Relaxed surfaces of SnV2I6 (P-3m1)

Miller indices refer to the conventional cell with roughly a = 4.2 Å, c = 20.6 Å. A slab's termination, or an adsorbate's site, needn't be the most stable one. Unless it was free, the lattice is the bulk crystal's, which may come from another functional.

A (0001) slab (6 I, 1 Sn and 2 V atoms, net moment 6 μB), relaxed in r2SCAN+rVV10:
9
Lattice="4.1761 0 0 -2.0881 3.6166 0 0 0 31.7165" pbc="T T F"
I 2.088 1.206 7.283
V 0 0 8.844
I 0 2.411 10.403
I 2.088 1.206 13.845
Sn 0 0 15.858
I 0 2.411 17.872
I 2.088 1.206 21.314
V 0 0 22.872
I 0 2.411 24.434
